Relaxed structures: I4/mcm Ta2Si(101) on P2/c MgWO4(010)

4 cells of Ta2Si(101) on 4 of MgWO4(010), with [1-1-1] along [001]; the film is strained by −2.4% and −4.3% in the plane and +2.3% along its normal. The learned potential PET-MAD placed the film on the substrate, for up to three pairs of terminations. DFT then relaxed up to 6 Å on each side of the interface, with the rest of the substrate held and the rest of the film rigid, and the same atoms of each slab alone.

The interface (32 Mg, 128 O, 24 Si, 48 Ta and 32 W atoms), relaxed in r2SCAN+rVV10:
264
Lattice="0.0375 4.9075 0 -18.632 0 0 0 0 48" pbc="T T F"
O -15.165 2.796 7.195
O -10.507 2.796 7.195
O -5.849 2.796 7.195
O -1.191 2.796 7.195
O -17.397 4.578 7.191
O -12.739 4.578 7.191
O -8.081 4.578 7.191
O -3.423 4.578 7.191
Mg -13.971 1.234 7.74
Mg -9.313 1.234 7.74
Mg -4.655 1.234 7.74
Mg 0.003 1.234 7.74
W -16.283 3.686 8.254
W -11.625 3.686 8.254
W -6.967 3.686 8.254
W -2.309 3.686 8.254
O -15.279 0.274 8.774
O -10.621 0.274 8.774
O -5.963 0.274 8.774
O -1.305 0.274 8.774
O -17.32 2.193 8.775
O -12.662 2.193 8.775
O -8.004 2.193 8.775
O -3.346 2.193 8.775
O -15.261 2.739 9.957
O -10.602 2.739 9.957
O -5.944 2.739 9.957
O -1.286 2.739 9.957
O -17.295 4.63 9.954
O -12.637 4.63 9.954
O -7.979 4.63 9.954
O -3.321 4.63 9.954
W -16.293 1.23 10.425
W -11.635 1.23 10.425
W -6.977 1.23 10.425
W -2.319 1.23 10.425
Mg -13.946 3.682 11.217
Mg -9.288 3.682 11.217
Mg -4.63 3.682 11.217
Mg 0.028 3.682 11.217
O -15.106 0.475 11.527
O -10.448 0.475 11.527
O -5.79 0.475 11.527
O -1.132 0.475 11.527
O -17.486 1.978 11.525
O -12.828 1.978 11.525
O -8.17 1.978 11.525
O -3.512 1.978 11.525
O -15.078 2.936 12.886
O -10.42 2.936 12.886
O -5.762 2.936 12.886
O -1.104 2.936 12.886
O -17.471 4.426 12.886
O -12.813 4.426 12.886
O -8.155 4.426 12.886
O -3.497 4.426 12.886
Mg -13.965 1.227 13.163
Mg -9.307 1.227 13.163
Mg -4.649 1.227 13.163
Mg 0.009 1.227 13.163
W -16.275 3.681 13.995
W -11.617 3.681 13.995
W -6.959 3.681 13.995
W -2.301 3.681 13.995
O -15.287 0.318 14.422
O -10.629 0.318 14.422
O -5.971 0.318 14.422
O -1.313 0.318 14.422
O -17.3 2.136 14.422
O -12.642 2.136 14.422
O -7.984 2.136 14.422
O -3.326 2.136 14.422
O -15.268 2.771 15.633
O -10.61 2.771 15.633
O -5.952 2.771 15.633
O -1.294 2.771 15.633
O -17.282 4.59 15.633
O -12.624 4.59 15.633
O -7.966 4.59 15.633
O -3.308 4.59 15.633
W -16.294 1.227 16.06
W -11.636 1.227 16.06
W -6.978 1.227 16.06
W -2.32 1.227 16.06
Mg -13.946 3.681 16.892
Mg -9.288 3.681 16.892
Mg -4.63 3.681 16.892
Mg 0.028 3.681 16.892
O -15.097 0.482 17.169
O -10.439 0.482 17.169
O -5.781 0.482 17.169
O -1.123 0.482 17.169
O -17.49 1.972 17.169
O -12.832 1.972 17.169
O -8.174 1.972 17.169
O -3.516 1.972 17.169
O -15.078 2.936 18.537
O -10.42 2.936 18.537
O -5.762 2.936 18.537
O -1.104 2.936 18.537
O -17.471 4.426 18.537
O -12.813 4.426 18.537
O -8.155 4.426 18.537
O -3.497 4.426 18.537
Mg -13.965 1.227 18.814
Mg -9.307 1.227 18.814
Mg -4.649 1.227 18.814
Mg 0.009 1.227 18.814
W -16.275 3.681 19.646
W -11.617 3.681 19.646
W -6.959 3.681 19.646
W -2.301 3.681 19.646
O -15.287 0.318 20.073
O -10.629 0.318 20.073
O -5.971 0.318 20.073
O -1.313 0.318 20.073
O -17.3 2.136 20.073
O -12.642 2.136 20.073
O -7.984 2.136 20.073
O -3.326 2.136 20.073
O -15.268 2.771 21.284
O -10.61 2.771 21.284
O -5.952 2.771 21.284
O -1.294 2.771 21.284
O -17.282 4.59 21.284
O -12.624 4.59 21.284
O -7.966 4.59 21.284
O -3.308 4.59 21.284
W -16.294 1.227 21.712
W -11.636 1.227 21.712
W -6.978 1.227 21.712
W -2.32 1.227 21.712
Mg -13.946 3.681 22.543
Mg -9.288 3.681 22.543
Mg -4.63 3.681 22.543
Mg 0.028 3.681 22.543
O -15.097 0.482 22.821
O -10.439 0.482 22.821
O -5.781 0.482 22.821
O -1.123 0.482 22.821
O -17.49 1.972 22.821
O -12.832 1.972 22.821
O -8.174 1.972 22.821
O -3.516 1.972 22.821
O -15.084 2.905 24.198
O -1.105 2.894 24.25
O -10.423 2.973 24.167
O -5.759 2.953 24.198
O -17.463 4.402 24.21
O -3.484 4.406 24.191
O -12.796 4.478 24.188
O -8.129 4.457 24.168
Mg -9.298 1.259 24.445
Mg -13.944 1.239 24.503
Mg -4.683 1.21 24.468
Mg -0.004 1.185 24.491
W -16.305 3.601 25.314
W -2.368 3.599 25.32
W -6.963 3.709 25.296
W -11.57 3.764 25.291
O -3.331 2.046 25.724
O -7.983 2.173 25.694
O -15.22 0.199 25.793
O -1.308 0.213 25.802
O -5.952 0.308 25.797
O -10.581 0.397 25.761
O -17.287 2.065 25.765
O -12.644 2.273 25.773
O -15.18 2.648 26.94
O -5.928 2.749 26.939
O -10.526 2.888 26.877
O -3.329 4.423 26.944
O -8.026 4.638 26.903
O -1.298 2.646 27.037
O -17.262 4.492 26.96
O -12.611 4.76 26.95
W -11.569 1.357 27.335
W -16.182 1.105 27.352
W -2.29 1.096 27.359
W -7.051 1.283 27.351
Mg -13.941 3.75 27.987
Mg -18.584 3.593 28.17
Mg -4.656 3.567 28.191
Mg -9.361 3.852 28.153
O -8.224 2.181 28.377
O -3.647 1.655 28.469
O -17.36 1.938 28.529
O -12.501 2.417 28.589
O -15.272 0.282 28.724
O -1.312 0.282 28.674
O -10.566 0.611 28.72
O -6.221 0.419 28.791
Ta -2.67 0.988 30.362
Ta -16.933 2.133 30.509
Ta -12.255 3.18 30.473
Ta -7.127 4.519 30.485
Si -8.154 2.046 30.618
Si -12.895 0.706 30.746
Si -3.561 3.455 30.689
Si -17.633 4.554 30.718
Ta -10.357 0.682 30.855
Ta -15.094 4.499 30.889
Ta -5.638 2.011 31.108
Ta -1.064 3.238 31.253
Ta -14.407 2.106 32.302
Ta -9.746 3.27 32.258
Ta -0.427 0.909 32.456
Ta -5.107 4.594 32.478
Si -16.528 0.798 32.727
Si -11.865 1.912 32.697
Si -7.24 3.193 32.739
Si -2.58 4.582 32.737
Ta -7.928 0.758 33.034
Ta -3.251 2.143 33.036
Ta -17.235 3.298 33.071
Ta -12.565 4.404 33.063
Ta -10.31 0.776 34.401
Ta -5.647 2.034 34.423
Ta -0.992 3.299 34.448
Ta -14.938 4.5 34.418
Si -1.702 0.865 34.737
Si -15.645 2.069 34.703
Si -10.976 3.252 34.696
Si -6.341 4.503 34.749
Ta -13.139 1.999 35.035
Ta -8.49 3.223 35.045
Ta -17.802 0.797 35.068
Ta -3.811 4.478 35.058
Ta -7.904 0.883 36.383
Ta -3.236 2.11 36.383
Ta -17.201 3.337 36.383
Ta -12.534 4.564 36.383
Si -5.384 0.797 36.742
Si -0.717 2.024 36.742
Si -14.681 3.251 36.742
Si -10.014 4.478 36.742
Ta -15.406 0.811 37.076
Ta -10.739 2.038 37.076
Ta -6.072 3.265 37.076
Ta -1.404 4.492 37.076
Ta -17.777 0.782 38.402
Ta -13.11 2.009 38.402
Ta -8.442 3.236 38.402
Ta -3.775 4.463 38.402
Si -9.144 0.821 38.681
Si -4.477 2.048 38.681
Si -18.441 3.275 38.681
Si -13.774 4.502 38.681
Ta -6.639 0.726 39.054
Ta -1.972 1.953 39.054
Ta -15.936 3.179 39.054
Ta -11.269 4.406 39.054
Ta -15.391 0.806 40.273
Ta -10.723 2.033 40.273
Ta -6.056 3.26 40.273
Ta -1.389 4.487 40.273
Ta -4.284 0.65 40.825
Ta -18.249 1.877 40.825
Ta -13.582 3.104 40.825
Ta -8.914 4.331 40.825
Si -12.842 0.682 40.94
Si -8.174 1.908 40.94
Si -3.507 3.135 40.94
Si -17.471 4.362 40.94

The strained slab of I4/mcm Ta2Si(101) alone (24 Si and 48 Ta atoms), relaxed in r2SCAN+rVV10:
72
Lattice="0.0375 4.9075 0 -18.632 0 0 0 0 24" pbc="T T F"
Si -12.865 0.9 6.755
Si -8.198 2.127 6.755
Si -3.53 3.353 6.755
Si -17.495 4.58 6.755
Ta -2.734 0.939 6.87
Ta -16.699 2.166 6.87
Ta -12.031 3.392 6.87
Ta -7.364 4.619 6.87
Ta -10.336 0.83 7.387
Ta -5.669 2.057 7.387
Ta -1.002 3.284 7.387
Ta -14.966 4.511 7.387
Ta -0.373 0.933 8.62
Ta -14.338 2.16 8.62
Ta -9.671 3.387 8.62
Ta -5.003 4.614 8.62
Si -16.491 0.848 9.036
Si -11.824 2.075 9.036
Si -7.157 3.301 9.036
Si -2.489 4.528 9.036
Ta -7.893 0.887 9.265
Ta -3.225 2.114 9.265
Ta -17.19 3.341 9.265
Ta -12.523 4.568 9.265
Ta -10.255 0.861 10.693
Ta -5.588 2.087 10.693
Ta -0.921 3.314 10.693
Ta -14.885 4.541 10.693
Si -1.652 0.892 10.964
Si -15.617 2.119 10.964
Si -10.949 3.345 10.964
Si -6.282 4.572 10.964
Ta -17.77 0.834 11.321
Ta -13.103 2.061 11.321
Ta -8.436 3.288 11.321
Ta -3.768 4.515 11.321
Ta -7.865 0.928 12.64
Ta -3.197 2.154 12.64
Ta -17.162 3.381 12.64
Ta -12.495 4.608 12.64
Si -5.345 0.842 12.998
Si -0.678 2.068 12.998
Si -14.643 3.295 12.998
Si -9.975 4.522 12.998
Ta -15.368 0.856 13.333
Ta -10.7 2.082 13.333
Ta -6.033 3.309 13.333
Ta -1.365 4.536 13.333
Ta -17.738 0.827 14.659
Ta -13.071 2.053 14.659
Ta -8.403 3.28 14.659
Ta -3.736 4.507 14.659
Si -9.105 0.866 14.938
Si -4.438 2.092 14.938
Si -18.403 3.319 14.938
Si -13.735 4.546 14.938
Ta -6.6 0.77 15.31
Ta -1.933 1.997 15.31
Ta -15.897 3.224 15.31
Ta -11.23 4.451 15.31
Ta -15.352 0.851 16.529
Ta -10.685 2.077 16.529
Ta -6.017 3.304 16.529
Ta -1.35 4.531 16.529
Ta -4.245 0.695 17.081
Ta -18.21 1.922 17.081
Ta -13.543 3.149 17.081
Ta -8.875 4.375 17.081
Si -12.803 0.726 17.197
Si -8.135 1.953 17.197
Si -3.468 3.18 17.197
Si -17.433 4.407 17.197
